Relaxed structures from a DFT study of interstitial B at the 1/2⟨110⟩ edge dislocation in Rh (Fm-3m)

They can include metastable forms and reference structures, such as a clean host or a free molecule. Learned potentials proposed many of the starting structures, and made any amorphous part.

The defect in the dipole's cell (BRh744), relaxed in PBEsol with the first 498 atoms held:
745
Lattice="41.6992 0 0 0.0692 26.1953 2.3156 0 0 9.2623" pbc="T T T"
Rh 16.78 1.034 0.742
Rh 14 1.176 0.719
Rh 0.006 1.285 0.7
Rh 11.214 1.309 0.691
Rh 2.791 1.379 0.671
Rh 5.601 1.407 0.656
Rh 8.422 1.389 0.664
Rh 22.491 7.32 0.716
Rh 25.157 7.276 0.715
Rh 27.825 7.275 0.715
Rh 30.493 7.317 0.715
Rh 19.832 7.403 0.717
Rh 33.156 7.396 0.716
Rh 17.188 7.516 0.725
Rh 35.806 7.503 0.72
Rh 38.43 7.634 0.739
Rh 19.55 0.901 0.766
Rh 14.578 7.658 0.751
Rh 12.017 7.824 0.811
Rh 41.007 7.792 0.788
Rh 1.848 7.905 0.868
Rh 4.384 7.889 0.949
Rh 9.481 7.899 0.9
Rh 6.939 7.875 0.963
Rh 7.033 3.547 1.344
Rh 12.718 3.399 1.441
Rh 1.308 3.503 1.411
Rh 9.903 3.521 1.391
Rh 4.162 3.551 1.354
Rh 20.998 3.008 1.517
Rh 18.252 3.119 1.499
Rh 15.493 3.253 1.474
Rh 40.213 3.371 1.452
Rh 21.224 9.548 1.485
Rh 23.859 9.484 1.477
Rh 26.498 9.463 1.474
Rh 29.138 9.481 1.477
Rh 31.776 9.541 1.483
Rh 18.597 9.649 1.496
Rh 34.407 9.638 1.492
Rh 15.987 9.783 1.515
Rh 37.022 9.764 1.509
Rh 13.395 9.936 1.548
Rh 39.62 9.91 1.537
Rh 21.361 16.123 1.467
Rh 18.775 16.253 1.508
Rh 16.181 16.405 1.539
Rh 0.509 10.043 1.577
Rh 3.093 10.103 1.615
Rh 5.663 10.103 1.632
Rh 8.229 10.099 1.623
Rh 10.809 10.058 1.59
Rh 13.569 16.535 1.557
Rh 0.388 16.619 1.567
Rh 10.941 16.633 1.568
Rh 3.026 16.684 1.574
Rh 5.665 16.708 1.577
Rh 8.304 16.691 1.575
Rh 5.607 5.671 1.94
Rh 2.731 5.662 2.002
Rh 8.459 5.662 1.965
Rh 11.401 5.601 2.108
Rh 16.992 5.339 2.244
Rh 35.967 5.327 2.25
Rh 14.24 5.472 2.208
Rh 38.702 5.452 2.223
Rh 41.498 5.583 2.156
Rh 22.575 11.704 2.241
Rh 25.194 11.664 2.229
Rh 20.159 18.365 2.249
Rh 7.062 25.436 2.25
Rh 22.426 5.138 2.272
Rh 25.132 5.09 2.277
Rh 19.714 5.225 2.262
Rh 19.958 11.789 2.258
Rh 17.351 11.916 2.278
Rh 35.662 11.901 2.276
Rh 38.263 12.043 2.299
Rh 14.754 12.065 2.305
Rh 12.157 12.201 2.336
Rh 40.862 12.181 2.328
Rh 17.592 18.531 2.305
Rh 14.976 18.669 2.328
Rh 1.667 18.846 2.336
Rh 12.33 18.779 2.334
Rh 4.334 18.893 2.336
Rh 7.002 18.897 2.336
Rh 9.669 18.858 2.336
Rh 18.145 25.012 2.33
Rh 15.367 25.154 2.306
Rh 12.598 25.284 2.283
Rh 1.52 25.368 2.266
Rh 4.286 25.429 2.251
Rh 9.834 25.385 2.261
Rh 1.765 12.274 2.36
Rh 4.365 12.309 2.383
Rh 6.959 12.308 2.386
Rh 9.555 12.281 2.368
Rh 15.391 1.105 3.046
Rh 12.607 1.247 3.021
Rh 40.314 1.221 3.028
Rh 1.398 1.339 3
Rh 4.191 1.401 2.976
Rh 7.014 1.404 2.972
Rh 9.82 1.358 2.991
Rh 23.824 7.293 3.031
Rh 26.491 7.27 3.03
Rh 29.16 7.291 3.031
Rh 21.16 7.357 3.032
Rh 31.826 7.352 3.031
Rh 34.484 7.447 3.033
Rh 18.507 7.456 3.035
Rh 15.878 7.583 3.05
Rh 37.122 7.566 3.042
Rh 21.312 13.932 3.018
Rh 20.932 0.843 3.093
Rh 18.166 0.966 3.069
Rh 13.291 7.742 3.093
Rh 39.725 7.71 3.074
Rh 0.58 7.864 3.14
Rh 18.713 14.05 3.051
Rh 16.117 14.2 3.079
Rh 13.514 14.338 3.102
Rh 39.507 14.319 3.099
Rh 0.423 14.427 3.116
Rh 10.9 14.44 3.12
Rh 3.044 14.491 3.131
Rh 5.663 14.512 3.139
Rh 8.281 14.496 3.134
Rh 16.527 20.783 3.133
Rh 13.798 20.905 3.111
Rh 0.26 20.987 3.099
Rh 11.084 21.003 3.098
Rh 2.967 21.057 3.092
Rh 5.671 21.086 3.089
Rh 8.376 21.067 3.091
Rh 3.115 7.908 3.229
Rh 10.748 7.88 3.169
Rh 19.302 20.645 3.183
Rh 5.66 7.875 3.282
Rh 8.213 7.888 3.255
Rh 2.727 3.541 3.696
Rh 5.598 3.55 3.658
Rh 8.47 3.543 3.677
Rh 11.318 3.47 3.736
Rh 22.369 2.965 3.84
Rh 19.627 3.06 3.824
Rh 16.875 3.184 3.803
Rh 14.108 3.325 3.774
Rh 38.828 3.302 3.783
Rh 41.604 3.441 3.75
Rh 22.541 9.511 3.796
Rh 25.179 9.468 3.791
Rh 27.818 9.467 3.79
Rh 30.457 9.506 3.795
Rh 19.909 9.594 3.805
Rh 33.093 9.586 3.803
Rh 17.29 9.713 3.82
Rh 35.717 9.698 3.815
Rh 38.323 9.835 3.837
Rh 14.689 9.859 3.846
Rh 20.069 16.18 3.804
Rh 17.48 16.331 3.841
Rh 1.567 23.199 3.843
Rh 9.782 23.215 3.841
Rh 4.304 23.256 3.836
Rh 7.043 23.263 3.835
Rh 12.102 10.006 3.884
Rh 40.914 9.983 3.872
Rh 1.802 10.084 3.913
Rh 4.38 10.106 3.942
Rh 6.945 10.101 3.946
Rh 9.517 10.087 3.924
Rh 14.877 16.474 3.865
Rh 12.256 16.589 3.879
Rh 40.77 16.573 3.879
Rh 1.706 16.656 3.886
Rh 4.346 16.701 3.892
Rh 6.985 16.704 3.892
Rh 9.623 16.667 3.887
Rh 18.038 22.864 3.904
Rh 15.274 23.003 3.876
Rh 12.524 23.124 3.856
Rh 9.921 5.642 4.338
Rh 4.181 5.672 4.271
Rh 7.027 5.668 4.258
Rh 1.252 5.631 4.398
Rh 15.623 5.404 4.545
Rh 12.839 5.542 4.488
Rh 40.089 5.519 4.515
Rh 26.503 11.659 4.543
Rh 23.779 5.109 4.591
Rh 21.071 5.178 4.583
Rh 18.355 5.279 4.57
Rh 34.607 5.27 4.573
Rh 37.33 5.388 4.554
Rh 21.266 11.741 4.565
Rh 23.885 11.679 4.55
Rh 18.653 11.848 4.583
Rh 16.052 11.989 4.606
Rh 36.964 11.971 4.602
Rh 13.456 12.138 4.636
Rh 39.562 12.115 4.629
Rh 18.882 18.449 4.597
Rh 16.289 18.604 4.635
Rh 13.655 18.728 4.648
Rh 16.755 25.083 4.633
Rh 13.981 25.221 4.61
Rh 0.14 25.319 4.592
Rh 11.216 25.34 4.587
Rh 2.901 25.405 4.573
Rh 5.673 25.44 4.565
Rh 8.449 25.417 4.569
Rh 0.464 12.235 4.659
Rh 10.856 12.248 4.668
Rh 3.066 12.298 4.689
Rh 5.662 12.311 4.703
Rh 8.256 12.3 4.695
Rh 0.334 18.808 4.651
Rh 11.001 18.823 4.651
Rh 3 18.874 4.652
Rh 5.669 18.9 4.652
Rh 8.336 18.883 4.652
Rh 19.538 24.941 4.658
Rh 0.006 1.285 5.331
Rh 11.214 1.309 5.322
Rh 2.791 1.379 5.302
Rh 5.601 1.407 5.287
Rh 8.422 1.389 5.295
Rh 22.491 7.32 5.347
Rh 25.157 7.276 5.346
Rh 27.825 7.275 5.346
Rh 30.493 7.317 5.347
Rh 19.832 7.403 5.348
Rh 33.156 7.396 5.347
Rh 22.613 13.896 5.318
Rh 20.012 13.984 5.35
Rh 19.55 0.901 5.397
Rh 16.78 1.034 5.373
Rh 14 1.176 5.35
Rh 17.188 7.516 5.356
Rh 35.806 7.503 5.351
Rh 38.43 7.634 5.37
Rh 14.578 7.658 5.382
Rh 12.017 7.824 5.443
Rh 41.007 7.792 5.419
Rh 17.415 14.124 5.381
Rh 14.817 14.272 5.407
Rh 12.208 14.394 5.427
Rh 40.813 14.378 5.423
Rh 1.733 14.465 5.44
Rh 9.59 14.474 5.443
Rh 15.16 20.847 5.436
Rh 1.614 21.026 5.41
Rh 9.729 21.04 5.409
Rh 12.44 20.958 5.419
Rh 4.32 21.077 5.406
Rh 7.023 21.083 5.405
Rh 1.848 7.905 5.5
Rh 9.481 7.899 5.531
Rh 4.354 14.506 5.452
Rh 6.972 14.509 5.454
Rh 17.906 20.715 5.468
Rh 4.384 7.889 5.58
Rh 6.939 7.875 5.594
Rh 1.308 3.503 6.042
Rh 7.033 3.547 5.975
Rh 9.903 3.521 6.022
Rh 4.162 3.551 5.985
Rh 20.998 3.008 6.148
Rh 18.252 3.119 6.13
Rh 15.493 3.252 6.105
Rh 12.718 3.399 6.072
Rh 40.213 3.371 6.083
Rh 21.224 9.548 6.116
Rh 23.859 9.484 6.108
Rh 26.498 9.463 6.105
Rh 29.138 9.481 6.108
Rh 31.776 9.541 6.114
Rh 18.597 9.649 6.127
Rh 34.407 9.638 6.123
Rh 15.987 9.783 6.147
Rh 37.022 9.764 6.14
Rh 21.361 16.123 6.098
Rh 18.775 16.253 6.139
Rh 5.673 23.266 6.15
Rh 13.395 9.936 6.179
Rh 39.62 9.91 6.169
Rh 0.509 10.043 6.208
Rh 3.093 10.103 6.246
Rh 10.809 10.058 6.221
Rh 16.181 16.405 6.17
Rh 13.569 16.535 6.188
Rh 0.388 16.619 6.198
Rh 10.941 16.633 6.199
Rh 3.026 16.684 6.205
Rh 5.665 16.708 6.208
Rh 8.304 16.691 6.206
Rh 19.427 22.79 6.237
Rh 16.654 22.935 6.205
Rh 13.897 23.066 6.181
Rh 0.198 23.155 6.166
Rh 2.935 23.233 6.154
Rh 8.413 23.245 6.153
Rh 11.152 23.174 6.163
Rh 5.663 10.103 6.263
Rh 8.229 10.099 6.254
Rh 2.731 5.662 6.633
Rh 5.607 5.671 6.571
Rh 8.459 5.662 6.597
Rh 11.401 5.601 6.739
Rh 14.24 5.472 6.839
Rh 41.498 5.583 6.787
Rh 22.426 5.138 6.903
Rh 25.132 5.09 6.908
Rh 19.714 5.225 6.893
Rh 16.992 5.339 6.875
Rh 35.967 5.327 6.881
Rh 38.702 5.452 6.854
Rh 22.575 11.704 6.872
Rh 25.194 11.664 6.86
Rh 19.958 11.789 6.889
Rh 17.351 11.916 6.909
Rh 35.662 11.901 6.907
Rh 38.263 12.043 6.93
Rh 14.754 12.065 6.936
Rh 20.159 18.365 6.88
Rh 17.592 18.531 6.936
Rh 15.367 25.154 6.937
Rh 12.598 25.284 6.914
Rh 1.52 25.368 6.897
Rh 4.286 25.429 6.883
Rh 7.062 25.436 6.881
Rh 9.834 25.385 6.892
Rh 12.157 12.201 6.967
Rh 40.862 12.181 6.959
Rh 1.765 12.274 6.991
Rh 4.365 12.309 7.014
Rh 6.959 12.308 7.017
Rh 9.555 12.281 6.999
Rh 14.976 18.669 6.959
Rh 1.667 18.846 6.967
Rh 12.33 18.779 6.965
Rh 4.334 18.893 6.967
Rh 7.002 18.897 6.967
Rh 9.669 18.858 6.967
Rh 18.145 25.012 6.961
Rh 1.398 1.339 7.631
Rh 4.191 1.401 7.607
Rh 7.014 1.404 7.603
Rh 9.82 1.358 7.622
Rh 21.312 13.932 7.649
Rh 20.932 0.843 7.724
Rh 18.166 0.966 7.7
Rh 15.391 1.105 7.677
Rh 12.607 1.247 7.652
Rh 40.314 1.221 7.659
Rh 23.824 7.293 7.662
Rh 26.491 7.27 7.661
Rh 29.16 7.291 7.662
Rh 21.16 7.357 7.663
Rh 31.826 7.352 7.662
Rh 34.484 7.447 7.663
Rh 18.507 7.456 7.666
Rh 15.878 7.583 7.681
Rh 37.122 7.566 7.673
Rh 13.291 7.742 7.723
Rh 39.725 7.71 7.705
Rh 18.713 14.05 7.682
Rh 16.117 14.2 7.711
Rh 13.514 14.338 7.733
Rh 39.507 14.319 7.73
Rh 0.423 14.427 7.747
Rh 13.798 20.905 7.742
Rh 0.26 20.987 7.73
Rh 11.084 21.003 7.729
Rh 2.967 21.057 7.723
Rh 5.671 21.086 7.721
Rh 8.376 21.067 7.722
Rh 0.58 7.864 7.771
Rh 10.748 7.88 7.8
Rh 10.9 14.44 7.751
Rh 3.044 14.491 7.762
Rh 5.663 14.512 7.77
Rh 8.281 14.496 7.765
Rh 19.302 20.645 7.814
Rh 16.527 20.783 7.764
Rh 3.115 7.909 7.86
Rh 5.66 7.875 7.913
Rh 8.213 7.888 7.885
Rh 2.727 3.541 8.327
Rh 5.598 3.55 8.288
Rh 8.47 3.543 8.308
Rh 16.874 3.183 8.434
Rh 14.108 3.325 8.405
Rh 38.828 3.302 8.414
Rh 41.604 3.441 8.381
Rh 11.318 3.469 8.366
Rh 22.541 9.511 8.427
Rh 25.179 9.468 8.421
Rh 27.818 9.467 8.421
Rh 30.457 9.506 8.426
Rh 19.909 9.594 8.436
Rh 33.093 9.586 8.434
Rh 35.717 9.698 8.446
Rh 20.069 16.18 8.434
Rh 22.369 2.965 8.471
Rh 19.627 3.06 8.455
Rh 17.29 9.713 8.451
Rh 38.323 9.835 8.468
Rh 14.689 9.859 8.477
Rh 12.102 10.006 8.515
Rh 40.914 9.983 8.503
Rh 1.802 10.084 8.544
Rh 17.48 16.331 8.471
Rh 14.877 16.474 8.496
Rh 12.256 16.589 8.51
Rh 40.77 16.573 8.51
Rh 1.706 16.656 8.517
Rh 4.346 16.701 8.523
Rh 6.985 16.704 8.523
Rh 9.623 16.667 8.518
Rh 18.038 22.864 8.535
Rh 15.274 23.003 8.507
Rh 12.524 23.124 8.487
Rh 1.567 23.199 8.474
Rh 9.782 23.215 8.472
Rh 4.304 23.256 8.467
Rh 7.043 23.263 8.466
Rh 4.38 10.106 8.573
Rh 6.945 10.101 8.577
Rh 9.517 10.087 8.555
Rh 4.181 5.672 8.902
Rh 7.027 5.668 8.889
Rh 1.251 5.631 9.029
Rh 9.921 5.642 8.969
Rh 12.839 5.542 9.119
Rh 40.089 5.519 9.145
Rh 23.779 5.109 9.221
Rh 21.071 5.178 9.214
Rh 18.355 5.279 9.201
Rh 34.607 5.27 9.204
Rh 15.623 5.404 9.176
Rh 37.33 5.388 9.185
Rh 21.266 11.741 9.196
Rh 23.885 11.679 9.181
Rh 26.503 11.659 9.174
Rh 18.653 11.848 9.214
Rh 16.052 11.989 9.237
Rh 36.964 11.971 9.233
Rh 18.882 18.449 9.228
Rh 13.981 25.221 9.241
Rh 0.14 25.319 9.223
Rh 11.216 25.34 9.218
Rh 2.901 25.405 9.204
Rh 5.673 25.44 9.196
Rh 8.449 25.417 9.2
Rh 13.456 12.138 9.266
Rh 39.562 12.115 9.259
Rh 0.464 12.235 9.29
Rh 10.856 12.248 9.299
Rh 3.066 12.298 9.32
Rh 5.662 12.311 9.334
Rh 8.256 12.3 9.326
Rh 16.289 18.604 9.266
Rh 13.655 18.728 9.279
Rh 0.334 18.808 9.282
Rh 11.001 18.823 9.282
Rh 3 18.874 9.282
Rh 5.669 18.9 9.283
Rh 8.336 18.883 9.282
Rh 19.538 24.941 9.289
Rh 16.755 25.083 9.264
Rh 22.613 13.896 9.949
Rh 20.012 13.984 9.981
Rh 17.415 14.124 10.012
Rh 14.817 14.272 10.038
Rh 1.614 21.026 10.041
Rh 9.729 21.04 10.04
Rh 12.44 20.958 10.05
Rh 4.32 21.078 10.036
Rh 7.023 21.083 10.036
Rh 12.208 14.394 10.057
Rh 40.813 14.378 10.054
Rh 1.733 14.465 10.071
Rh 4.354 14.506 10.083
Rh 6.972 14.509 10.085
Rh 9.59 14.474 10.074
Rh 17.906 20.715 10.099
Rh 15.16 20.847 10.066
Rh 16.654 22.935 10.836
Rh 13.897 23.066 10.812
Rh 0.198 23.155 10.796
Rh 2.935 23.233 10.785
Rh 8.413 23.245 10.784
Rh 11.152 23.174 10.794
Rh 5.673 23.266 10.781
Rh 19.427 22.79 10.867
Rh 36.159 1.026 0.743
Rh 38.929 1.157 0.724
Rh 25.077 0.746 0.801
Rh 27.855 0.739 0.801
Rh 22.31 0.8 0.788
Rh 30.627 0.788 0.781
Rh 33.391 0.897 0.763
Rh 23.941 16.069 1.433
Rh 26.508 16.058 1.422
Rh 29.077 16.064 1.437
Rh 23.737 2.935 1.529
Rh 26.475 2.907 1.532
Rh 29.215 2.928 1.526
Rh 31.953 3.002 1.515
Rh 34.697 3.113 1.501
Rh 37.449 3.237 1.48
Rh 31.659 16.107 1.478
Rh 34.249 16.243 1.513
Rh 36.845 16.389 1.541
Rh 39.458 16.517 1.557
Rh 25.229 18.282 2.1
Rh 27.778 18.274 2.111
Rh 27.813 11.66 2.23
Rh 30.433 11.696 2.243
Rh 22.694 18.269 2.168
Rh 30.325 18.266 2.18
Rh 27.836 5.089 2.276
Rh 30.541 5.134 2.272
Rh 33.249 5.218 2.263
Rh 33.053 11.779 2.258
Rh 32.86 18.347 2.271
Rh 35.441 18.521 2.311
Rh 38.061 18.651 2.329
Rh 40.706 18.762 2.334
Rh 32.161 24.877 2.34
Rh 34.938 25.012 2.327
Rh 37.703 25.143 2.307
Rh 40.463 25.264 2.286
Rh 23.708 24.795 2.387
Rh 26.51 24.776 2.4
Rh 29.315 24.788 2.38
Rh 20.925 24.88 2.357
Rh 37.542 1.09 3.049
Rh 23.912 13.871 2.99
Rh 26.506 13.855 2.98
Rh 29.103 13.866 2.992
Rh 31.706 13.921 3.024
Rh 26.466 0.733 3.118
Rh 23.692 0.766 3.112
Rh 29.246 0.751 3.105
Rh 32.008 0.835 3.086
Rh 34.774 0.959 3.067
Rh 34.306 14.04 3.053
Rh 36.904 14.182 3.077
Rh 33.819 20.634 3.141
Rh 36.555 20.768 3.118
Rh 39.258 20.887 3.107
Rh 22.185 20.538 3.316
Rh 25.071 20.498 3.419
Rh 27.891 20.491 3.44
Rh 30.838 20.522 3.363
Rh 25.225 16.062 3.739
Rh 27.79 16.055 3.742
Rh 25.107 2.914 3.846
Rh 27.848 2.907 3.845
Rh 30.583 2.958 3.838
Rh 33.322 3.052 3.823
Rh 36.071 3.172 3.806
Rh 22.652 16.085 3.763
Rh 30.366 16.075 3.769
Rh 32.953 16.169 3.813
Rh 35.545 16.319 3.844
Rh 38.149 16.456 3.866
Rh 20.818 22.721 3.941
Rh 32.287 22.705 3.921
Rh 35.047 22.862 3.897
Rh 37.793 22.991 3.873
Rh 40.532 23.106 3.856
Rh 23.644 22.636 3.998
Rh 26.489 22.628 4.029
Rh 29.344 22.614 4.008
Rh 23.96 18.268 4.444
Rh 26.505 18.282 4.407
Rh 29.054 18.263 4.447
Rh 21.428 18.301 4.526
Rh 31.589 18.292 4.545
Rh 26.485 5.084 4.592
Rh 29.188 5.106 4.59
Rh 31.894 5.172 4.583
Rh 29.123 11.671 4.551
Rh 31.744 11.731 4.566
Rh 34.36 11.835 4.582
Rh 34.144 18.446 4.607
Rh 36.747 18.588 4.637
Rh 39.381 18.709 4.648
Rh 36.32 25.077 4.631
Rh 39.083 25.204 4.612
Rh 22.316 24.828 4.688
Rh 25.106 24.778 4.712
Rh 27.926 24.77 4.711
Rh 30.747 24.81 4.664
Rh 33.542 24.94 4.651
Rh 27.801 13.849 5.298
Rh 25.209 13.859 5.298
Rh 30.403 13.883 5.321
Rh 25.079 0.742 5.431
Rh 27.86 0.731 5.425
Rh 22.31 0.799 5.42
Rh 30.627 0.785 5.411
Rh 33.392 0.894 5.39
Rh 36.158 1.025 5.373
Rh 38.928 1.157 5.355
Rh 33.007 13.973 5.355
Rh 35.605 14.111 5.381
Rh 38.205 14.252 5.404
Rh 35.203 20.706 5.438
Rh 37.908 20.829 5.427
Rh 40.613 20.94 5.417
Rh 32.49 20.572 5.45
Rh 20.722 20.583 5.552
Rh 23.647 20.508 5.699
Rh 26.483 20.493 5.74
Rh 29.34 20.497 5.726
Rh 31.951 3 6.146
Rh 34.696 3.111 6.131
Rh 37.449 3.237 6.111
Rh 29.069 16.042 6.063
Rh 23.94 16.068 6.064
Rh 26.505 16.059 6.052
Rh 31.66 16.107 6.103
Rh 34.247 16.249 6.144
Rh 23.738 2.934 6.16
Rh 26.478 2.902 6.161
Rh 29.215 2.926 6.158
Rh 36.844 16.389 6.172
Rh 39.458 16.517 6.189
Rh 30.855 22.641 6.222
Rh 33.662 22.795 6.221
Rh 36.425 22.929 6.197
Rh 39.165 23.049 6.179
Rh 25.069 22.628 6.334
Rh 27.917 22.614 6.325
Rh 22.225 22.664 6.283
Rh 25.23 18.283 6.731
Rh 27.779 18.273 6.729
Rh 30.301 18.207 6.807
Rh 22.693 18.269 6.799
Rh 27.836 5.088 6.907
Rh 30.541 5.134 6.902
Rh 33.249 5.218 6.894
Rh 27.812 11.658 6.862
Rh 30.433 11.695 6.874
Rh 33.053 11.779 6.889
Rh 32.846 18.383 6.898
Rh 35.438 18.52 6.941
Rh 37.703 25.142 6.937
Rh 40.462 25.265 6.918
Rh 38.061 18.651 6.959
Rh 40.706 18.761 6.965
Rh 23.709 24.794 7.017
Rh 26.519 24.768 7.028
Rh 29.36 24.767 6.999
Rh 20.926 24.879 6.988
Rh 32.136 24.867 6.973
Rh 34.936 25.009 6.956
Rh 23.911 13.871 7.621
Rh 26.506 13.854 7.611
Rh 29.101 13.86 7.623
Rh 26.47 0.73 7.744
Rh 23.693 0.766 7.743
Rh 29.242 0.754 7.739
Rh 32.01 0.837 7.718
Rh 34.777 0.961 7.697
Rh 37.543 1.091 7.68
Rh 31.705 13.92 7.654
Rh 34.306 14.043 7.683
Rh 36.904 14.182 7.708
Rh 31.084 20.433 7.709
Rh 36.566 20.768 7.747
Rh 39.265 20.887 7.736
Rh 33.869 20.635 7.755
Rh 22.188 20.538 7.947
Rh 25.071 20.5 8.05
Rh 27.862 20.476 8.047
Rh 36.072 3.173 8.437
Rh 22.652 16.085 8.394
Rh 25.225 16.063 8.37
Rh 27.788 16.054 8.372
Rh 30.363 16.064 8.402
Rh 32.954 16.171 8.439
Rh 25.107 2.914 8.477
Rh 27.846 2.909 8.476
Rh 30.583 2.959 8.468
Rh 33.323 3.053 8.454
Rh 35.544 16.321 8.476
Rh 38.149 16.456 8.497
Rh 32.314 22.741 8.535
Rh 35.054 22.861 8.527
Rh 37.798 22.991 8.503
Rh 40.533 23.106 8.488
Rh 23.642 22.638 8.629
Rh 29.306 22.633 8.577
Rh 20.819 22.72 8.571
Rh 26.491 22.624 8.659
Rh 26.506 18.284 9.039
Rh 23.96 18.269 9.075
Rh 29.051 18.261 9.074
Rh 26.484 5.085 9.223
Rh 29.188 5.106 9.221
Rh 31.894 5.172 9.214
Rh 29.122 11.672 9.183
Rh 31.744 11.731 9.197
Rh 34.36 11.837 9.213
Rh 21.428 18.301 9.157
Rh 31.583 18.263 9.179
Rh 34.14 18.455 9.237
Rh 39.083 25.205 9.243
Rh 36.748 18.587 9.27
Rh 39.381 18.709 9.279
Rh 22.316 24.829 9.32
Rh 25.106 24.777 9.34
Rh 27.933 24.766 9.342
Rh 30.743 24.823 9.309
Rh 33.546 24.942 9.285
Rh 36.323 25.078 9.262
B 30.821 21.481 9.418
Rh 25.21 13.86 9.929
Rh 27.804 13.857 9.931
Rh 30.403 13.884 9.954
Rh 33.006 13.974 9.984
Rh 35.605 14.113 10.012
Rh 38.205 14.252 10.035
Rh 40.613 20.94 10.049
Rh 32.509 20.515 10.149
Rh 35.216 20.708 10.069
Rh 37.913 20.83 10.057
Rh 20.72 20.582 10.182
Rh 23.642 20.51 10.33
Rh 26.477 20.493 10.378
Rh 29.27 20.464 10.38
Rh 36.427 22.929 10.83
Rh 39.164 23.05 10.811
Rh 22.222 22.665 10.915
Rh 33.686 22.795 10.865
Rh 25.066 22.629 10.965
Rh 27.887 22.629 10.985
Rh 30.804 22.71 11.024
